Relaxed surfaces of Bi5O2S5 (C2/m)

Miller indices refer to the conventional cell with roughly a = 12.9 Å, b = 4.0 Å, c = 11.3 Å, beta = 108.5°. A slab's termination, or an adsorbate's site, needn't be the most stable one. Unless it was free, the lattice is the bulk crystal's, which may come from another functional.

A (001) slab (5 Bi, 2 O and 5 S atoms), relaxed in r2SCAN with the first 4 atoms held:
12
Lattice="3.9805 0 0 -1.9903 6.4597 0 0 0 23.444" pbc="T T F"
S 0 4.565 9.891
Bi 1.99 2.526 11.339
O 0 1.29 11.429
S 0 4.612 13.165
Bi 0 3.983 7.411
O 1.99 5.124 7.356
S 1.99 1.86 8.532
Bi 0 0.015 9.203
Bi 0 0.154 13.566
S 1.99 1.916 14.262
Bi 0 3.842 15.597
S 1.99 5.517 16.208

A (10-1) slab (30 Bi, 12 O and 30 S atoms), relaxed in r2SCAN with the first 24 atoms held:
72
Lattice="7.9611 0 0 3.9805 14.2047 0 0 0 28.0231" pbc="T T F"
Bi 0 0 12.105
Bi 3.981 0 12.105
S 3.981 7.102 12.105
S 7.961 7.102 12.105
S 1.99 4.107 13.227
S 5.971 4.107 13.227
S 5.971 12.538 13.167
S 9.951 12.538 13.167
Bi 3.981 10.107 13.755
Bi 7.961 10.107 13.755
Bi 1.99 6.679 14.124
Bi 5.971 6.679 14.124
O 3.981 0.738 14.456
O 7.961 0.738 14.456
O 5.971 9.229 14.629
O 9.951 9.229 14.629
Bi 3.981 3.288 14.96
Bi 7.961 3.288 14.96
Bi 5.971 14.064 15.33
Bi 9.951 14.064 15.33
S 3.981 5.86 15.858
S 7.961 5.86 15.858
S 3.981 11.633 15.918
S 7.961 11.633 15.918
S 5.983 12.039 7.541
S 9.939 12.039 7.541
S 7.961 2.574 7.632
Bi 1.531 4.656 7.688
Bi 6.43 4.656 7.688
S 3.981 2.55 8.245
S 3.981 8.516 8.252
S 7.961 8.54 8.255
Bi 2.065 0.32 8.823
Bi 5.896 0.32 8.823
Bi 7.961 11.08 9.131
Bi 3.981 11.281 9.139
O 7.961 13.703 9.714
O 1.913 4.825 9.772
O 6.048 4.825 9.772
O 3.981 13.605 9.801
Bi 5.902 7.878 10.007
Bi 10.02 7.878 10.007
Bi 3.981 3.839 10.502
S 5.982 10.162 11.115
S 9.94 10.162 11.115
S 1.979 1.693 11.178
S 5.982 1.693 11.178
Bi 7.961 4.508 11.176
S 1.991 2.608 16.734
S 5.97 2.608 16.734
Bi 5.948 10.037 17.025
Bi 9.974 10.037 17.025
S 3.981 8.226 18.003
S 7.961 8.241 18.039
S 7.961 13.97 18.02
S 3.981 13.884 18.156
Bi 2.068 5.913 18.878
Bi 5.893 5.913 18.878
Bi 3.981 2.124 19.012
Bi 7.961 2.603 19.115
O 5.577 10.863 19.137
O 10.345 10.863 19.137
O 7.961 4.799 19.399
O 3.981 5.047 19.407
Bi 5.603 13.14 19.973
Bi 10.319 13.14 19.973
Bi 3.981 9.79 20.136
Bi 7.961 8.959 20.487
S 1.933 1.68 20.721
S 6.028 1.68 20.721
S 5.972 7.436 21.008
S 9.95 7.436 21.008

A (010) slab (30 Bi, 12 O and 30 S atoms), relaxed in r2SCAN with the first 36 atoms held:
72
Lattice="11.308 0 0 -4.1126 12.2474 0 0 0 26.4016" pbc="T T F"
Bi 0 0 11.211
O 8.907 0.555 11.211
Bi 4.127 1.388 11.211
S 6.204 3.151 11.211
S 9.323 4.149 11.211
Bi 0.653 4.369 11.211
S 3.598 6.124 11.211
Bi 6.542 7.879 11.211
S -2.127 8.099 11.211
S 0.991 9.096 11.211
Bi 3.068 10.859 11.211
O -1.712 11.692 11.211
S 5.654 0 13.201
Bi 8.599 1.755 13.201
S -0.071 1.975 13.201
S 3.048 2.973 13.201
Bi 5.124 4.735 13.201
O 0.345 5.569 13.201
Bi -2.056 6.124 13.201
O 6.851 6.679 13.201
Bi 2.071 7.512 13.201
S 4.148 9.275 13.201
S 7.267 10.272 13.201
Bi -1.403 10.492 13.201
Bi 0 0 15.191
O 8.907 0.555 15.191
Bi 4.127 1.388 15.191
S 6.204 3.151 15.191
S 9.323 4.149 15.191
Bi 0.653 4.369 15.191
S 3.598 6.124 15.191
Bi 6.542 7.879 15.191
S -2.127 8.099 15.191
S 0.991 9.096 15.191
Bi 3.068 10.859 15.191
O -1.712 11.692 15.191
Bi 3.105 1.619 7.043
Bi 0.231 0.395 7.264
Bi 3.186 11.189 7.382
O 8.809 0.326 7.734
S 7.64 4.018 7.709
S -0.466 8.196 7.707
O -1.851 12.073 7.888
S 3.953 9.408 8.978
S 5.742 0.06 9.094
S -0.223 2.076 9.115
S 3.077 2.997 9.142
Bi 5.64 4.738 9.166
Bi -2.049 6.127 9.235
Bi 1.54 7.521 9.163
S 7.314 10.243 9.157
Bi 8.41 1.808 9.282
Bi -1.422 10.405 9.337
O 0.179 5.977 9.921
O 7.001 6.272 9.909
Bi -0.959 10.401 16.849
Bi 8.738 2.182 16.903
S 0.032 2.159 17.047
O 0.823 5.466 17.11
S 4.409 9.386 17.084
S 1.194 12.048 17.07
Bi 5.612 4.996 17.151
Bi 2.546 7.597 17.185
S 3.554 2.986 17.419
Bi 9.022 6.368 17.541
O 7.079 7.45 17.559
S -3.486 11.039 17.771
Bi 1.767 4.307 18.619
S 7.742 4.293 18.637
S 3.641 6.113 19.078
Bi 7.142 8.966 19.066
S -1.755 8.165 19.398
